Relaxed structures: F-43m ZrCoBi(110) on Pnma GeSe(001)

3 cells of ZrCoBi(110) on 2 of GeSe(001), with [1-1-2] along [010]; the film is strained by +2.1% and +0.2% in the plane and −0.9% along its normal. The learned potential PET-MAD placed the film on the substrate, for up to three pairs of terminations. DFT then relaxed up to 6 Å on each side of the interface, with the rest of the substrate held and the rest of the film rigid, and the same atoms of each slab alone.

The interface (33 Bi, 33 Co, 40 Ge, 40 Se and 33 Zr atoms), relaxed in r2SCAN+rVV10:
179
Lattice="7.5709 0 0 0 10.9043 0 0 0 60.48" pbc="T T F"
Ge 2.84 0.512 6.807
Ge 6.625 0.512 6.807
Se 2.836 9.196 8.087
Se 6.622 9.196 8.087
Se 0.948 1.534 8.167
Se 4.733 1.534 8.167
Ge 0.944 4.102 8.632
Ge 4.729 4.102 8.632
Ge 0.943 9.579 9.767
Ge 4.728 9.579 9.767
Se 2.836 3.809 10.301
Se 6.622 3.809 10.301
Se 0.948 7.088 10.382
Se 4.733 7.088 10.382
Ge 2.839 1.29 10.953
Ge 6.625 1.29 10.953
Ge 2.841 6.818 12.077
Ge 6.627 6.818 12.077
Se 0.946 1.612 12.639
Se 4.732 1.612 12.639
Se 2.839 9.292 12.742
Se 6.625 9.292 12.742
Ge 0.946 4.108 13.222
Ge 4.732 4.108 13.222
Ge 0.946 9.56 14.445
Ge 4.732 9.56 14.445
Se 2.839 3.84 14.925
Se 6.625 3.84 14.925
Se 0.946 7.064 15.028
Se 4.732 7.064 15.028
Ge 2.839 1.344 15.508
Ge 6.625 1.344 15.508
Ge 2.839 6.796 16.73
Ge 6.625 6.796 16.73
Se 0.946 1.612 17.21
Se 4.732 1.612 17.21
Se 2.839 9.292 17.313
Se 6.625 9.292 17.313
Ge 0.946 4.108 17.793
Ge 4.732 4.108 17.793
Ge 0.946 9.56 19.016
Ge 4.732 9.56 19.016
Se 2.839 3.84 19.496
Se 6.625 3.84 19.496
Se 0.946 7.064 19.599
Se 4.732 7.064 19.599
Ge 2.839 1.344 20.079
Ge 6.625 1.344 20.079
Ge 2.839 6.796 21.301
Ge 6.625 6.796 21.301
Se 0.946 1.612 21.781
Se 4.732 1.612 21.781
Se 2.839 9.292 21.884
Se 6.625 9.292 21.884
Ge 0.946 4.108 22.364
Ge 4.732 4.108 22.364
Ge 0.946 9.56 23.587
Ge 4.732 9.56 23.587
Se 4.734 7.082 24.027
Se 2.839 3.84 24.067
Se 6.625 3.84 24.067
Se 0.958 7.021 24.249
Ge 6.575 1.33 24.659
Ge 2.793 1.377 24.694
Ge 6.528 6.746 25.829
Ge 2.944 6.811 25.857
Se 4.69 1.765 26.31
Se 2.856 9.364 26.321
Se 6.627 9.304 26.411
Se 0.84 1.529 26.456
Ge 0.151 3.692 27.522
Ge 4.723 10.42 27.713
Se 0.95 6.871 28.082
Ge 0.995 9.488 28.087
Se 2.089 3.459 29.168
Ge 5.578 3.254 29.372
Ge 6.939 5.778 29.73
Ge 2.094 5.736 29.979
Se 7.002 1.324 30.223
Se 4.346 8.757 30.299
Zr 0.539 3.446 31.599
Co 5.58 2.599 31.718
Bi 0.481 8.857 31.704
Bi 3.106 1.513 31.833
Co 0.434 6.085 31.752
Zr 5.579 10.563 31.789
Bi 5.36 5.228 31.943
Zr 3.019 7.188 31.965
Co 2.982 9.822 32.002
Bi 6.765 1.661 33.945
Co 1.721 2.561 33.921
Zr 4.194 3.425 34.033
Bi 1.675 5.238 33.974
Zr 6.779 7.109 33.986
Co 6.742 9.816 33.973
Zr 1.668 10.71 33.981
Co 4.2 6.214 34.076
Bi 4.251 8.927 34.112
Co 5.482 2.546 36.148
Zr 0.436 3.451 36.149
Bi 2.945 1.617 36.156
Bi 5.493 5.264 36.167
Co 0.431 6.189 36.154
Zr 2.939 7.079 36.176
Bi 0.436 8.906 36.163
Co 2.95 9.839 36.198
Zr 5.499 10.755 36.167
Bi 6.745 1.632 38.319
Co 1.69 2.559 38.32
Zr 4.214 3.461 38.321
Bi 1.697 5.267 38.319
Co 4.213 6.194 38.32
Zr 6.737 7.095 38.321
Bi 4.221 8.901 38.319
Co 6.737 9.829 38.32
Zr 1.69 10.73 38.321
Bi 2.959 1.632 40.48
Co 5.475 2.559 40.48
Zr 0.428 3.461 40.481
Bi 5.483 5.267 40.48
Co 0.428 6.194 40.48
Zr 2.952 7.095 40.481
Bi 0.435 8.901 40.48
Co 2.952 9.829 40.48
Zr 5.476 10.73 40.481
Bi 6.745 1.632 42.64
Co 1.69 2.559 42.641
Zr 4.214 3.461 42.641
Bi 1.697 5.267 42.64
Co 4.213 6.194 42.641
Zr 6.737 7.095 42.641
Bi 4.221 8.901 42.64
Co 6.737 9.829 42.641
Zr 1.69 10.73 42.641
Bi 2.959 1.632 44.8
Co 5.475 2.559 44.801
Zr 0.428 3.461 44.801
Bi 5.483 5.267 44.8
Co 0.428 6.194 44.801
Zr 2.952 7.095 44.801
Bi 0.435 8.901 44.8
Co 2.952 9.829 44.801
Zr 5.476 10.73 44.801
Bi 6.745 1.632 46.96
Co 1.69 2.559 46.961
Zr 4.214 3.461 46.962
Bi 1.697 5.267 46.96
Co 4.213 6.194 46.961
Zr 6.737 7.095 46.962
Bi 4.221 8.901 46.96
Co 6.737 9.829 46.961
Zr 1.69 10.73 46.962
Bi 2.947 1.642 49.132
Co 5.474 2.558 49.087
Zr 0.415 3.468 49.085
Bi 5.471 5.277 49.132
Co 0.427 6.193 49.087
Zr 2.939 7.103 49.085
Bi 0.423 8.911 49.132
Co 2.951 9.828 49.087
Zr 5.462 10.738 49.085
Bi 6.769 1.614 51.198
Bi 1.722 5.249 51.198
Bi 4.246 8.883 51.198
Co 1.655 2.583 51.295
Zr 4.238 3.445 51.338
Co 4.179 6.218 51.295
Zr 6.761 7.079 51.338
Co 6.702 9.853 51.295
Zr 1.714 10.714 51.338
Co 5.462 2.562 53.212
Co 0.415 6.197 53.212
Co 2.938 9.832 53.212
Zr 0.399 3.479 53.273
Zr 2.923 7.113 53.273
Zr 5.447 10.748 53.273
Bi 2.914 1.654 53.633
Bi 5.438 5.289 53.633
Bi 0.391 8.924 53.633

The strained slab of F-43m ZrCoBi(110) alone (33 Bi, 33 Co and 33 Zr atoms), relaxed in r2SCAN+rVV10:
99
Lattice="7.5709 0 0 0 10.9043 0 0 0 35.84" pbc="T T F"
Bi 2.757 1.721 6.891
Bi 5.281 5.356 6.891
Bi 0.233 8.991 6.891
Co 5.369 2.579 7.333
Zr 0.251 3.535 7.293
Co 0.321 6.214 7.333
Zr 2.775 7.17 7.293
Co 2.845 9.849 7.333
Zr 5.298 10.804 7.293
Co 1.554 2.618 9.246
Zr 4.173 3.449 9.209
Co 4.077 6.252 9.246
Zr 6.696 7.084 9.209
Co 6.601 9.887 9.246
Zr 1.649 10.719 9.209
Bi 6.696 1.621 9.355
Bi 1.649 5.256 9.355
Bi 4.173 8.891 9.355
Bi 2.854 1.665 11.414
Bi 5.377 5.3 11.414
Bi 0.33 8.934 11.414
Co 5.389 2.578 11.461
Zr 0.32 3.493 11.463
Co 0.342 6.213 11.461
Zr 2.844 7.127 11.463
Co 2.865 9.848 11.461
Zr 5.367 10.762 11.463
Bi 6.656 1.652 13.599
Co 1.602 2.579 13.6
Zr 4.126 3.481 13.6
Bi 1.609 5.287 13.599
Co 4.125 6.214 13.6
Zr 6.649 7.115 13.6
Bi 4.133 8.921 13.599
Co 6.649 9.849 13.6
Zr 1.602 10.75 13.6
Bi 2.871 1.652 15.759
Co 5.387 2.579 15.76
Zr 0.34 3.481 15.761
Bi 5.395 5.287 15.759
Co 0.34 6.214 15.76
Zr 2.864 7.115 15.761
Bi 0.347 8.921 15.759
Co 2.864 9.849 15.76
Zr 5.387 10.75 15.761
Bi 6.656 1.652 17.919
Co 1.602 2.579 17.92
Zr 4.126 3.481 17.921
Bi 1.609 5.287 17.919
Co 4.125 6.214 17.92
Zr 6.649 7.115 17.921
Bi 4.133 8.921 17.919
Co 6.649 9.849 17.92
Zr 1.602 10.75 17.921
Bi 2.871 1.652 20.08
Co 5.387 2.579 20.08
Zr 0.34 3.481 20.081
Bi 5.395 5.287 20.08
Co 0.34 6.214 20.08
Zr 2.864 7.115 20.081
Bi 0.347 8.921 20.08
Co 2.864 9.849 20.08
Zr 5.387 10.75 20.081
Bi 6.656 1.652 22.24
Co 1.602 2.579 22.241
Zr 4.126 3.481 22.241
Bi 1.609 5.287 22.24
Co 4.125 6.214 22.241
Zr 6.649 7.115 22.241
Bi 4.133 8.921 22.24
Co 6.649 9.849 22.241
Zr 1.602 10.75 22.241
Bi 2.859 1.662 24.412
Co 5.386 2.578 24.367
Zr 0.327 3.489 24.365
Bi 5.383 5.297 24.412
Co 0.339 6.213 24.367
Zr 2.851 7.123 24.365
Bi 0.335 8.931 24.412
Co 2.863 9.848 24.367
Zr 5.374 10.758 24.365
Bi 6.681 1.634 26.477
Bi 1.634 5.269 26.477
Bi 4.158 8.904 26.477
Co 1.567 2.603 26.574
Zr 4.15 3.465 26.617
Co 4.09 6.238 26.574
Zr 6.673 7.099 26.617
Co 6.614 9.873 26.574
Zr 1.626 10.734 26.617
Co 5.374 2.582 28.492
Co 0.327 6.217 28.492
Co 2.85 9.852 28.492
Zr 0.311 3.499 28.553
Zr 2.835 7.133 28.553
Zr 5.359 10.768 28.553
Bi 2.826 1.674 28.912
Bi 5.35 5.309 28.912
Bi 0.303 8.944 28.912
